Relaxed structures from a DFT study of the (11-22)[1-100] symmetric tilt grain boundary in hcp Ru

They can include metastable forms and reference structures, such as a clean host or a free molecule. Learned potentials proposed many of the starting structures, and made any amorphous part.

One form of the boundary (Ru44), relaxed in r2SCAN:
{"group": "Pnma", "cell": {"a": 5.048, "b": 25.381, "c": 4.684}, "sites": [["Ru", "4c", 0.0383, 0.25, 0.6629], ["Ru", "8d", 0.0334, 0.5679, 0.1667], ["Ru", "8d", 0.1069, 0.7008, 0.8361], ["Ru", "8d", 0.1093, 0.1119, 0.3339], ["Ru", "8d", 0.1796, 0.5221, 0.6665], ["Ru", "8d", 0.2472, 0.6584, 0.3373]]}

The boundary's supercell (Ru176), relaxed in r2SCAN:
176
Lattice="9.3673 5.0477 0 0 10.0955 0 0 0 25.3809" pbc="T T T"
Ru 3.905 3.43 0.002
Ru 3.12 5.954 0.003
Ru 7.804 5.954 0.002
Ru 3.906 8.478 0.002
Ru 8.589 8.478 0.002
Ru 3.12 11.001 0.002
Ru 7.804 11.001 0.003
Ru 8.589 13.525 0.002
Ru 0.778 1.618 1.121
Ru 1.564 4.142 1.122
Ru 6.247 4.142 1.122
Ru 0.778 6.666 1.121
Ru 5.462 6.666 1.122
Ru 1.564 9.189 1.122
Ru 6.247 9.189 1.122
Ru 5.462 11.713 1.121
Ru 3.122 2.357 2.287
Ru 3.904 4.881 2.286
Ru 8.587 4.881 2.286
Ru 3.122 7.405 2.287
Ru 7.805 7.404 2.286
Ru 3.904 9.929 2.286
Ru 8.587 9.929 2.287
Ru 7.805 12.452 2.287
Ru 0.776 3.073 3.4
Ru 5.459 3.073 3.4
Ru 1.566 5.597 3.4
Ru 6.25 5.597 3.4
Ru 0.776 8.121 3.4
Ru 5.459 8.121 3.4
Ru 1.566 10.645 3.4
Ru 6.25 10.644 3.4
Ru 3.104 3.796 4.583
Ru 3.921 6.319 4.583
Ru 8.605 6.319 4.583
Ru 3.104 8.843 4.583
Ru 7.788 8.843 4.583
Ru 3.921 11.367 4.583
Ru 8.605 11.367 4.583
Ru 7.787 13.891 4.583
Ru 1.574 1.982 5.659
Ru 0.767 4.506 5.659
Ru 5.451 4.505 5.659
Ru 1.574 7.03 5.66
Ru 6.258 7.029 5.659
Ru 0.767 9.554 5.659
Ru 5.451 9.553 5.659
Ru 6.258 12.076 5.66
Ru 3.919 2.716 6.907
Ru 3.106 5.239 6.908
Ru 7.789 5.239 6.908
Ru 3.919 7.764 6.907
Ru 8.602 7.764 6.907
Ru 3.106 10.287 6.908
Ru 7.79 10.287 6.908
Ru 8.603 12.811 6.907
Ru 1.574 1.982 8.155
Ru 0.767 4.506 8.154
Ru 5.45 4.506 8.154
Ru 1.574 7.03 8.155
Ru 6.258 7.031 8.155
Ru 0.767 9.553 8.154
Ru 5.45 9.554 8.155
Ru 6.258 12.078 8.155
Ru 3.104 3.796 9.232
Ru 3.921 6.32 9.232
Ru 8.604 6.319 9.232
Ru 3.104 8.843 9.232
Ru 7.788 8.843 9.232
Ru 3.921 11.367 9.232
Ru 8.605 11.367 9.232
Ru 7.788 13.891 9.232
Ru 0.775 3.073 10.414
Ru 5.459 3.073 10.414
Ru 1.566 5.597 10.414
Ru 6.25 5.597 10.414
Ru 0.775 8.121 10.415
Ru 5.459 8.121 10.414
Ru 1.566 10.645 10.414
Ru 6.25 10.645 10.414
Ru 3.121 2.357 11.528
Ru 3.903 4.881 11.528
Ru 8.587 4.881 11.528
Ru 3.121 7.405 11.528
Ru 7.805 7.404 11.528
Ru 3.904 9.929 11.528
Ru 8.587 9.929 11.528
Ru 7.805 12.452 11.528
Ru 0.778 1.618 12.693
Ru 1.564 4.142 12.693
Ru 6.247 4.142 12.693
Ru 0.778 6.665 12.693
Ru 5.462 6.665 12.692
Ru 1.564 9.189 12.693
Ru 6.247 9.19 12.693
Ru 5.462 11.713 12.693
Ru 3.905 3.43 13.812
Ru 3.12 5.954 13.812
Ru 7.804 5.954 13.812
Ru 3.905 8.478 13.812
Ru 8.589 8.477 13.812
Ru 3.12 11.002 13.812
Ru 7.804 11.002 13.812
Ru 8.589 13.525 13.812
Ru 1.562 2.691 14.977
Ru 0.78 5.215 14.977
Ru 5.464 5.214 14.977
Ru 1.562 7.739 14.977
Ru 6.246 7.739 14.977
Ru 0.78 10.262 14.977
Ru 5.463 10.263 14.977
Ru 6.246 12.787 14.977
Ru 3.117 4.499 16.091
Ru 7.801 4.498 16.091
Ru 3.908 7.023 16.091
Ru 8.592 7.022 16.091
Ru 3.118 9.546 16.091
Ru 7.801 9.546 16.091
Ru 3.908 12.07 16.091
Ru 8.592 12.07 16.091
Ru 1.58 1.252 17.273
Ru 0.763 3.776 17.273
Ru 5.446 3.776 17.273
Ru 1.58 6.3 17.273
Ru 6.263 6.3 17.273
Ru 0.763 8.824 17.273
Ru 5.446 8.824 17.274
Ru 6.264 11.347 17.273
Ru 3.916 5.59 18.35
Ru 8.6 5.59 18.35
Ru 3.109 8.114 18.35
Ru 3.917 10.638 18.35
Ru 8.601 10.637 18.35
Ru 7.793 13.161 18.35
Ru 3.109 3.067 18.35
Ru 7.793 8.114 18.35
Ru 0.765 2.332 19.597
Ru 1.577 4.856 19.598
Ru 6.261 4.857 19.598
Ru 0.765 7.379 19.597
Ru 5.449 7.38 19.597
Ru 1.578 9.904 19.598
Ru 6.261 9.904 19.598
Ru 5.448 12.428 19.598
Ru 3.109 3.065 20.846
Ru 3.917 5.589 20.845
Ru 8.6 5.59 20.845
Ru 3.11 8.112 20.846
Ru 7.793 8.113 20.846
Ru 3.917 10.637 20.845
Ru 8.6 10.637 20.845
Ru 7.793 13.161 20.846
Ru 1.58 1.252 21.922
Ru 0.763 3.776 21.922
Ru 5.446 3.776 21.923
Ru 1.579 6.3 21.922
Ru 6.263 6.3 21.922
Ru 0.763 8.824 21.922
Ru 5.446 8.824 21.923
Ru 6.263 11.348 21.922
Ru 3.117 4.499 23.105
Ru 7.801 4.499 23.104
Ru 3.909 7.022 23.105
Ru 8.592 7.022 23.105
Ru 3.118 9.546 23.104
Ru 7.802 9.547 23.105
Ru 3.908 12.07 23.105
Ru 8.592 12.07 23.105
Ru 1.562 2.691 24.218
Ru 0.78 5.215 24.219
Ru 5.464 5.215 24.218
Ru 1.562 7.739 24.219
Ru 6.246 7.739 24.219
Ru 0.78 10.263 24.218
Ru 5.464 10.262 24.218
Ru 6.246 12.786 24.219

The cleaved cell (Ru44), relaxed in r2SCAN:
44
Lattice="4.6836 0 0 0 5.0477 0 0 0 38.3809" pbc="T T F"
Ru 1.539 1.994 7.282
Ru 0.805 4.518 7.282
Ru 3.885 1.293 8.254
Ru 3.142 3.817 8.254
Ru 1.583 0.541 9.425
Ru 0.761 3.065 9.425
Ru 3.132 2.359 10.545
Ru 3.895 4.883 10.545
Ru 0.779 1.608 11.712
Ru 1.564 4.132 11.712
Ru 3.121 0.906 12.834
Ru 3.906 3.43 12.834
Ru 0.784 0.16 13.991
Ru 1.559 2.684 13.991
Ru 3.909 1.962 15.115
Ru 3.118 4.486 15.115
Ru 1.579 1.242 16.295
Ru 0.764 3.766 16.295
Ru 3.917 0.534 17.368
Ru 3.11 3.058 17.368
Ru 0.765 2.327 18.618
Ru 1.579 4.851 18.618
Ru 3.915 0.542 19.868
Ru 3.112 3.066 19.868
Ru 1.582 1.253 20.943
Ru 0.762 3.777 20.943
Ru 3.906 1.974 22.126
Ru 3.121 4.498 22.126
Ru 0.78 0.17 23.241
Ru 1.563 2.694 23.241
Ru 3.122 0.907 24.402
Ru 3.905 3.431 24.402
Ru 0.784 1.636 25.535
Ru 1.559 4.16 25.535
Ru 3.119 2.35 26.672
Ru 3.908 4.873 26.672
Ru 1.552 0.572 27.831
Ru 0.791 3.096 27.831
Ru 3.925 1.279 28.955
Ru 3.102 3.802 28.955
Ru 1.544 2.025 30.124
Ru 0.799 4.549 30.124
Ru 3.147 0.211 31.099
Ru 3.88 2.735 31.099
